Relaxed crystal structures

Hg2GeTe2Se2 (C2), relaxed in r2SCAN+rVV10:
{"group": "I2", "cell": {"a": 5.985, "b": 11.6, "c": 5.979, "beta": 89.08}, "sites": [["Ge", "2a", 0, 0, 0], ["Hg", "2a", 0, 0.5064, 0], ["Hg", "2b", 0.5, 0.2602, 0], ["Te", "4c", 0.1913, 0.1441, 0.2697], ["Se", "4c", 0.7479, 0.8764, 0.1995]]}

Sc2Te2Se (Fddd), relaxed in r2SCAN+rVV10:
{"group": "Fddd", "origin": 2, "cell": {"a": 10.885, "b": 8.339, "c": 24.441}, "sites": [["Sc", "16g", 0.125, 0.125, 0.0461], ["Sc", "16g", 0.125, 0.125, 0.3756], ["Se", "16f", 0.125, 0.3501, 0.125], ["Te", "32h", 0.1402, 0.3799, 0.4578]]}

Sc3AlTe4Se2 (I41/amd), relaxed in r2SCAN+rVV10:
{"group": "I4_1/amd", "origin": 2, "cell": {"a": 8.1, "c": 34.316}, "sites": [["Sc", "8c", 0, 0, 0], ["Sc", "16h", 0, 0.992, 0.3338], ["Al", "8e", 0, 0.25, 0.1975], ["Te", "16h", 0, 1.0073, 0.2484], ["Te", "16h", 0, 0.9987, 0.0833], ["Se", "16h", 0, 0.0133, 0.4134]]}

LiScHf3Te4Se4 (P3m1), relaxed in r2SCAN+rVV10:
{"group": "P3m1", "cell": {"a": 7.791, "c": 6.715}, "sites": [["Sc", "1a", 0, 0, 0.988], ["Li", "1a", 0, 0, 0.5079], ["Hf", "3d", 0.5057, 0.4943, -0.0182], ["Te", "3d", 0.1703, 0.8297, 0.2494], ["Se", "1c", "2/3", "1/3", 0.2111], ["Se", "3d", 0.833, 0.167, 0.7597], ["Te", "1b", "1/3", "2/3", 0.7278]]}

Li2CuSc2Hf6Te8Se8 (P3m1), no spin, relaxed in r2SCAN+rVV10:
{"group": "P3m1", "cell": {"a": 7.808, "c": 13.518}, "sites": [["Sc", "1a", 0, 0, 0.994], ["Sc", "1a", 0, 0, 0.5116], ["Li", "1a", 0, 0, 0.2794], ["Li", "1a", 0, 0, 0.7621], ["Hf", "3d", 0.5063, 0.4937, 1.0058], ["Hf", "3d", 0.5085, 0.4915, 0.5082], ["Te", "3d", 0.159, 0.841, 0.1363], ["Te", "3d", 0.1712, 0.8288, 0.6394], ["Se", "1c", "2/3", "1/3", 0.1207], ["Se", "1c", "2/3", "1/3", 0.6241], ["Se", "3d", 0.83, 0.17, 0.8914], ["Se", "3d", 0.8329, 0.1671, 0.3966], ["Te", "1b", "1/3", "2/3", 0.8815], ["Te", "1b", "1/3", "2/3", 0.3838], ["Cu", "1b", "1/3", "2/3", 0.1959]]}

Mg3Sc6Zr2Te14Se2 (R3m), relaxed in r2SCAN+rVV10:
{"group": "R3m", "cell": {"a": 8.381, "c": 41.122}, "sites": [["Mg", "3a", 0, 0, 0.566], ["Mg", "3a", 0, 0, 0.9236], ["Mg", "3a", 0, 0, 0.4302], ["Zr", "3a", 0, 0, 0.2474], ["Zr", "3a", 0, 0, 0.7396], ["Sc", "9b", 0.5097, 0.4903, -0.0036], ["Sc", "9b", 0.4997, 0.5003, 0.4953], ["Te", "3a", 0, 0, 0.1241], ["Te", "3a", 0, 0, 0.3641], ["Se", "3a", 0, 0, 0.6273], ["Se", "3a", 0, 0, 0.8621], ["Te", "9b", 0.834, 0.166, 0.0372], ["Te", "9b", 0.8274, 0.1726, 0.5378], ["Te", "9b", 0.1707, 0.8293, 0.9551], ["Te", "9b", 0.1762, 0.8238, 0.454]]}

Mg3Sc6Zr2Te14Se2 (R3m), relaxed in r2SCAN:
{"group": "R3m", "cell": {"a": 8.422, "c": 41.305}, "sites": [["Mg", "3a", 0, 0, 0.566], ["Mg", "3a", 0, 0, 0.9238], ["Mg", "3a", 0, 0, 0.4303], ["Zr", "3a", 0, 0, 0.2472], ["Zr", "3a", 0, 0, 0.7396], ["Sc", "9b", 0.5095, 0.4905, -0.0038], ["Sc", "9b", 0.4994, 0.5006, 0.4955], ["Te", "3a", 0, 0, 0.1249], ["Te", "3a", 0, 0, 0.3641], ["Se", "3a", 0, 0, 0.6273], ["Se", "3a", 0, 0, 0.8623], ["Te", "9b", 0.8324, 0.1676, 0.037], ["Te", "9b", 0.8271, 0.1729, 0.5379], ["Te", "9b", 0.1713, 0.8287, 0.9548], ["Te", "9b", 0.1765, 0.8235, 0.4541]]}

Mg2Sc4Te7Se (R3m), no spin, relaxed in r2SCAN+rVV10:
{"group": "R3m", "cell": {"a": 8.447, "c": 20.666}, "sites": [["Mg", "3a", 0, 0, 0.136], ["Mg", "3a", 0, 0, 0.8683], ["Sc", "3a", 0, 0, 0.4955], ["Sc", "9b", 0.4954, 0.5046, 0.9951], ["Se", "3a", 0, 0, 0.2612], ["Te", "3a", 0, 0, 0.7359], ["Te", "9b", 0.1725, 0.8275, 0.0785], ["Te", "9b", 0.8246, 0.1754, 0.915]]}

Mg7Sc14Zr2Te28Se4 (Cmm2), relaxed in r2SCAN+rVV10:
{"group": "Cmm2", "cell": {"a": 16.804, "b": 16.856, "c": 11.903}, "sites": [["Mg", "2b", 0, 0.5, 0], ["Mg", "4c", 0.25, 0.25, 0.4667], ["Mg", "4d", 0.2459, 0, 0.2493], ["Mg", "4e", 0, 0.2459, 0.7571], ["Zr", "4d", 0.6306, 0, 0.6196], ["Sc", "4e", 0, 0.6356, 0.3744], ["Sc", "4d", 0.1236, 0, 0.6308], ["Sc", "4e", 0, 0.1302, 0.3652], ["Sc", "8f", 0.3794, 0.2561, 0.1341], ["Sc", "8f", 0.2568, 0.3775, 0.8762], ["Te", "4d", 0.8744, 0, 0.8712], ["Te", "4e", 0, 0.8755, 0.1262], ["Te", "4d", 0.368, 0, 0.8632], ["Te", "4e", 0, 0.3684, 0.1333], ["Se", "8f", 0.6132, 0.2502, 0.3647], ["Te", "8f", 0.2495, 0.6232, 0.6239], ["Te", "4d", 0.3848, 0, 0.3781], ["Te", "4e", 0, 0.3816, 0.6198], ["Te", "4d", 0.8839, 0, 0.3846], ["Te", "4e", 0, 0.8792, 0.6127], ["Te", "8f", 0.1329, 0.2538, 0.8861], ["Te", "8f", 0.2534, 0.1333, 0.1214]]}

Mg7Sc14Zr2Te28Se4 (Cm), no spin, relaxed in r2SCAN+rVV10:
{"group": "Cm", "cell": {"a": 16.849, "b": 16.816, "c": 11.887, "beta": 89.86}, "sites": [["Mg", "2a", 0.5, 0, 0], ["Mg", "4b", 0.2481, 0.2497, 0.4695], ["Mg", "4b", 0.0017, 0.2482, 0.248], ["Mg", "2a", 0.2492, 0, 0.7511], ["Mg", "2a", 0.7531, 0, 0.7488], ["Sc", "4b", 0.0009, 0.6267, 0.6168], ["Sc", "2a", 0.6336, 0, 0.3732], ["Sc", "2a", 0.3665, 0, 0.3739], ["Sc", "4b", 0.0009, 0.1252, 0.624], ["Sc", "2a", 0.1318, 0, 0.3659], ["Sc", "2a", 0.8688, 0, 0.3651], ["Sc", "4b", 0.2566, 0.3794, 0.1349], ["Sc", "4b", 0.7443, 0.3797, 0.1336], ["Zr", "4b", 0.3818, 0.258, 0.8694], ["Sc", "4b", 0.6247, 0.2552, 0.8716], ["Te", "4b", 0.0003, 0.8755, 0.8714], ["Te", "2a", 0.876, 0, 0.1251], ["Te", "2a", 0.1246, 0, 0.1256], ["Te", "4b", 0.0008, 0.3673, 0.8643], ["Te", "2a", 0.3677, 0, 0.1309], ["Te", "2a", 0.6335, 0, 0.1296], ["Se", "4b", 0.2506, 0.6138, 0.3634], ["Se", "4b", 0.75, 0.6137, 0.3631], ["Te", "4b", 0.6225, 0.2502, 0.6241], ["Te", "4b", 0.3768, 0.2504, 0.6241], ["Te", "4b", 0, 0.3849, 0.3754], ["Te", "2a", 0.3821, 0, 0.6168], ["Te", "2a", 0.6191, 0, 0.6172], ["Te", "4b", -0.0001, 0.8839, 0.3804], ["Te", "2a", 0.8817, 0, 0.6118], ["Te", "2a", 0.1197, 0, 0.614], ["Te", "4b", 0.2546, 0.1326, 0.8843], ["Te", "4b", 0.7486, 0.132, 0.884], ["Te", "4b", 0.1348, 0.2532, 0.1178], ["Te", "4b", 0.8682, 0.2533, 0.1164]]}

Mg7Sc14Ti2Te28Se4 (Cm), relaxed in r2SCAN+rVV10:
{"group": "Cm", "cell": {"a": 16.775, "b": 16.8, "c": 11.846, "beta": 89.54}, "sites": [["Mg", "2a", 0.51, 0, 0.01], ["Mg", "4b", 0.26, 0.2503, 0.5101], ["Mg", "4b", -0.0076, 0.2478, 0.2364], ["Mg", "2a", 0.2413, 0, 0.7462], ["Mg", "2a", 0.7452, 0, 0.7436], ["Sc", "4b", 0.993, 0.6285, 0.6193], ["Sc", "2a", 0.6226, 0, 0.3625], ["Sc", "2a", 0.3705, 0, 0.3691], ["Sc", "4b", 0.9917, 0.1279, 0.6236], ["Sc", "2a", 0.123, 0, 0.3583], ["Sc", "2a", 0.8715, 0, 0.3567], ["Sc", "4b", 0.2487, 0.3824, 0.1178], ["Sc", "4b", 0.7396, 0.3827, 0.1196], ["Ti", "4b", 0.3822, 0.2566, 0.8626], ["Sc", "4b", 0.6193, 0.2548, 0.87], ["Te", "4b", 0.9891, 0.8728, 0.8727], ["Te", "2a", 0.8723, 0, 0.1143], ["Se", "2a", 0.1351, 0, 0.135], ["Te", "4b", 0.9932, 0.3675, 0.8674], ["Te", "2a", 0.3676, 0, 0.1238], ["Se", "2a", 0.636, 0, 0.1307], ["Te", "4b", 0.2471, 0.6212, 0.3638], ["Te", "4b", 0.7474, 0.6217, 0.3662], ["Te", "4b", 0.6157, 0.2507, 0.6248], ["Se", "4b", 0.383, 0.2495, 0.6419], ["Te", "4b", -0.0039, 0.3801, 0.3744], ["Te", "2a", 0.3769, 0, 0.6147], ["Te", "2a", 0.6109, 0, 0.6126], ["Te", "4b", -0.0041, 0.8801, 0.3779], ["Te", "2a", 0.8757, 0, 0.6073], ["Te", "2a", 0.1094, 0, 0.613], ["Te", "4b", 0.2523, 0.1356, 0.8734], ["Te", "4b", 0.7491, 0.137, 0.8703], ["Te", "4b", 0.1296, 0.2522, 0.1128], ["Te", "4b", 0.8617, 0.2523, 0.0993]]}

Mg5Sc10Zr2Te21Se3 (P3m1), relaxed in r2SCAN+rVV10:
{"group": "P3m1", "cell": {"a": 8.408, "c": 20.587}, "sites": [["Mg", "1c", "2/3", "1/3", 0.2017], ["Mg", "1c", "2/3", "1/3", 0.462], ["Mg", "1b", "1/3", "2/3", 0.5219], ["Mg", "1b", "1/3", "2/3", 0.806], ["Mg", "1a", 0, 0, 0.8591], ["Zr", "1b", "1/3", "2/3", 0.1556], ["Zr", "1c", "2/3", "1/3", 0.8387], ["Sc", "1a", 0, 0, 0.4994], ["Sc", "3d", 0.4892, 0.5108, 0.0018], ["Sc", "3d", 0.166, 0.834, 0.3315], ["Sc", "3d", 0.8388, 0.1612, 0.6677], ["Te", "1a", 0, 0, 0.2545], ["Te", "1c", "2/3", "1/3", 0.0691], ["Te", "1c", "2/3", "1/3", 0.5954], ["Se", "1b", "1/3", "2/3", 0.9288], ["Se", "1a", 0, 0, 0.7352], ["Se", "1b", "1/3", "2/3", 0.3988], ["Te", "3d", 0.1664, 0.8336, 0.0821], ["Te", "3d", 0.4903, 0.5097, 0.2484], ["Te", "3d", 0.8412, 0.1588, 0.4152], ["Te", "3d", 0.1622, 0.8378, 0.5854], ["Te", "3d", 0.5072, 0.4928, 0.7505], ["Te", "3d", 0.8289, 0.1711, 0.9185]]}

Mg5Sc10HfZrTe21Se3 (P3m1), no spin, relaxed in r2SCAN+rVV10:
{"group": "P3m1", "cell": {"a": 8.406, "c": 20.574}, "sites": [["Mg", "1c", "2/3", "1/3", 0.2017], ["Mg", "1c", "2/3", "1/3", 0.4619], ["Mg", "1b", "1/3", "2/3", 0.5217], ["Mg", "1b", "1/3", "2/3", 0.8059], ["Mg", "1a", 0, 0, 0.8591], ["Hf", "1b", "1/3", "2/3", 0.1556], ["Zr", "1c", "2/3", "1/3", 0.839], ["Sc", "1a", 0, 0, 0.4991], ["Sc", "3d", 0.489, 0.511, 0.0021], ["Sc", "3d", 0.166, 0.834, 0.331], ["Sc", "3d", 0.8387, 0.1613, 0.6676], ["Te", "1a", 0, 0, 0.2541], ["Te", "1c", "2/3", "1/3", 0.0691], ["Te", "1c", "2/3", "1/3", 0.5953], ["Se", "1b", "1/3", "2/3", 0.9289], ["Se", "1a", 0, 0, 0.7351], ["Se", "1b", "1/3", "2/3", 0.3984], ["Te", "3d", 0.1673, 0.8327, 0.0828], ["Te", "3d", 0.4893, 0.5107, 0.2471], ["Te", "3d", 0.841, 0.159, 0.4145], ["Te", "3d", 0.1621, 0.8379, 0.585], ["Te", "3d", 0.5072, 0.4928, 0.7504], ["Te", "3d", 0.8289, 0.1711, 0.9186]]}

Mg3Cd2Sc10Zr2Te21Se3 (P3m1), no spin, relaxed in r2SCAN+rVV10:
{"group": "P3m1", "cell": {"a": 8.423, "c": 20.623}, "sites": [["Cd", "1c", "2/3", "1/3", 0.2011], ["Cd", "1c", "2/3", "1/3", 0.4627], ["Mg", "1b", "1/3", "2/3", 0.5219], ["Mg", "1b", "1/3", "2/3", 0.8054], ["Mg", "1a", 0, 0, 0.8595], ["Zr", "1b", "1/3", "2/3", 0.1545], ["Zr", "1c", "2/3", "1/3", 0.8385], ["Sc", "1a", 0, 0, 0.5006], ["Sc", "3d", 0.4887, 0.5113, 0.0012], ["Sc", "3d", 0.1662, 0.8338, 0.3315], ["Sc", "3d", 0.8393, 0.1607, 0.668], ["Te", "1a", 0, 0, 0.255], ["Te", "1c", "2/3", "1/3", 0.0671], ["Te", "1c", "2/3", "1/3", 0.5973], ["Se", "1b", "1/3", "2/3", 0.9281], ["Se", "1a", 0, 0, 0.7357], ["Se", "1b", "1/3", "2/3", 0.3988], ["Te", "3d", 0.1665, 0.8335, 0.0815], ["Te", "3d", 0.4885, 0.5115, 0.2483], ["Te", "3d", 0.8431, 0.1569, 0.4149], ["Te", "3d", 0.1624, 0.8376, 0.5857], ["Te", "3d", 0.5074, 0.4926, 0.7506], ["Te", "3d", 0.8287, 0.1713, 0.9182]]}

Mg5Sc10Zr2Te21Se3 (P3m1), no spin, relaxed in r2SCAN+rVV10:
{"group": "P3m1", "cell": {"a": 8.416, "c": 20.667}, "sites": [["Mg", "1c", "2/3", "1/3", 0.2017], ["Mg", "1c", "2/3", "1/3", 0.4631], ["Mg", "1b", "1/3", "2/3", 0.5336], ["Mg", "1b", "1/3", "2/3", 0.8079], ["Mg", "1a", 0, 0, 0.8611], ["Zr", "1b", "1/3", "2/3", 0.1566], ["Zr", "1c", "2/3", "1/3", 0.8406], ["Sc", "1a", 0, 0, 0.4992], ["Sc", "3d", 0.4892, 0.5108, 0.003], ["Sc", "3d", 0.1572, 0.8428, 0.328], ["Sc", "3d", 0.8386, 0.1614, 0.6704], ["Se", "1a", 0, 0, 0.2635], ["Te", "1c", "2/3", "1/3", 0.0696], ["Te", "1c", "2/3", "1/3", 0.5971], ["Se", "1b", "1/3", "2/3", 0.9303], ["Se", "1a", 0, 0, 0.7379], ["Te", "1b", "1/3", "2/3", 0.4024], ["Te", "3d", 0.1665, 0.8335, 0.0828], ["Te", "3d", 0.4905, 0.5095, 0.2486], ["Te", "3d", 0.8413, 0.1587, 0.4152], ["Te", "3d", 0.1593, 0.8407, 0.5879], ["Te", "3d", 0.5071, 0.4929, 0.7526], ["Te", "3d", 0.8287, 0.1713, 0.9198]]}

Hg2GeTe3Se (P-4), relaxed in r2SCAN:
{"group": "P-4", "cell": {"a": 8.614, "c": 12.093}, "sites": [["Ge", "1a", 0, 0, 0], ["Ge", "1c", 0.5, 0.5, 0], ["Ge", "2g", 0, 0.5, 0.4993], ["Hg", "1b", 0, 0, 0.5], ["Hg", "1d", 0.5, 0.5, 0.5], ["Hg", "2g", 0, 0.5, -0.0035], ["Hg", "4h", 0.2443, 0.2468, 0.2445], ["Se", "4h", 0.2209, 0.9827, 0.1216], ["Te", "4h", 0.734, 0.463, 0.1325], ["Te", "4h", 0.2305, 0.4711, 0.6376], ["Te", "4h", 0.7336, 0.9631, 0.6362]]}

Mg2Sc7InZrTe14Se2 (R3m), relaxed in r2SCAN:
{"group": "R3m", "cell": {"a": 8.431, "c": 41.361}, "sites": [["Mg", "3a", 0, 0, 0.565], ["Mg", "3a", 0, 0, 0.9243], ["In", "3a", 0, 0, 0.4314], ["Sc", "3a", 0, 0, 0.2475], ["Zr", "3a", 0, 0, 0.7359], ["Sc", "9b", 0.5096, 0.4904, 0.9944], ["Sc", "9b", 0.5037, 0.4963, 0.4974], ["Te", "3a", 0, 0, 0.1249], ["Te", "3a", 0, 0, 0.3641], ["Se", "3a", 0, 0, 0.6263], ["Se", "3a", 0, 0, 0.8619], ["Te", "9b", 0.8332, 0.1668, 0.0359], ["Te", "9b", 0.8277, 0.1723, 0.538], ["Te", "9b", 0.1713, 0.8287, 0.9552], ["Te", "9b", 0.181, 0.819, 0.4539]]}

Mg2Sc7InTiTe14Se2 (R3m), relaxed in r2SCAN:
{"group": "R3m", "cell": {"a": 8.403, "c": 41.085}, "sites": [["Mg", "3a", 0, 0, 0.565], ["Mg", "3a", 0, 0, 0.9242], ["In", "3a", 0, 0, 0.4324], ["Sc", "3a", 0, 0, 0.2474], ["Ti", "3a", 0, 0, 0.7346], ["Sc", "9b", 0.5096, 0.4904, 0.995], ["Sc", "9b", 0.503, 0.497, 0.4966], ["Te", "3a", 0, 0, 0.1239], ["Te", "3a", 0, 0, 0.3645], ["Se", "3a", 0, 0, 0.6266], ["Se", "3a", 0, 0, 0.8618], ["Te", "9b", 0.8288, 0.1712, 0.0379], ["Te", "9b", 0.8279, 0.1721, 0.5376], ["Te", "9b", 0.1706, 0.8294, 0.9557], ["Te", "9b", 0.1846, 0.8154, 0.452]]}

Mg2Sc7InTiTe14Se2 (R3m), relaxed in r2SCAN+rVV10:
{"group": "R3m", "cell": {"a": 8.36, "c": 40.936}, "sites": [["Mg", "3a", 0, 0, 0.565], ["Mg", "3a", 0, 0, 0.9239], ["In", "3a", 0, 0, 0.4323], ["Sc", "3a", 0, 0, 0.2473], ["Ti", "3a", 0, 0, 0.7344], ["Sc", "9b", 0.5097, 0.4903, 0.9951], ["Sc", "9b", 0.5031, 0.4969, 0.4963], ["Te", "3a", 0, 0, 0.1229], ["Te", "3a", 0, 0, 0.3644], ["Se", "3a", 0, 0, 0.6265], ["Se", "3a", 0, 0, 0.8615], ["Te", "9b", 0.8304, 0.1696, 0.0381], ["Te", "9b", 0.8282, 0.1718, 0.5374], ["Te", "9b", 0.1703, 0.8297, 0.9557], ["Te", "9b", 0.1847, 0.8153, 0.4517]]}
